Relaxed surfaces of MgHf4N5 (I4/m)

Miller indices refer to the conventional cell with roughly a = 7.1 Å, c = 4.5 Å. A slab's termination, or an adsorbate's site, needn't be the most stable one. Unless it was free, the lattice is the bulk crystal's, which may come from another functional.

A (001) slab with H added as an adsorbate (HHf16Mg4N20), relaxed in RPBE with the first 20 atoms held:
41
Lattice="7.1974 0 0 0 7.1974 0 0 0 21.7949" pbc="T T F"
N 5.014 0.712 6.224
N 0.712 2.184 6.224
N 3.599 3.599 6.193
N 6.485 5.014 6.224
N 2.184 6.485 6.224
Mg 0 0 6.266
Hf 2.845 1.435 6.37
Hf 5.762 2.845 6.37
Hf 1.435 4.353 6.37
Hf 4.353 5.762 6.37
N 0 0 8.538
N 2.903 1.469 8.453
N 5.729 2.903 8.453
Mg 3.599 3.599 8.508
N 1.469 4.295 8.453
N 4.295 5.729 8.453
Hf 5.075 0.725 8.573
Hf 0.725 2.122 8.573
Hf 6.472 5.075 8.573
Hf 2.122 6.472 8.573
Hf 2.864 1.472 10.739
Hf 5.73 2.855 10.731
N 3.587 3.604 10.748
Hf 1.465 4.302 10.728
Hf 4.34 5.761 10.719
Mg 0.003 0.01 10.796
N 6.495 5.048 10.823
N 2.158 6.483 10.841
N 5.054 0.708 10.899
N 0.703 2.139 10.901
N 5.712 2.974 12.921
Hf 6.446 5.049 12.907
Hf 2.165 6.442 12.928
Mg 3.577 3.609 13.024
N 0.053 7.115 12.95
Hf 5.077 0.801 13.07
N 2.87 1.409 13.097
Hf 0.679 2.124 13.075
N 1.395 4.301 13.071
N 4.324 5.807 13.067
H 6.475 1.472 14.652
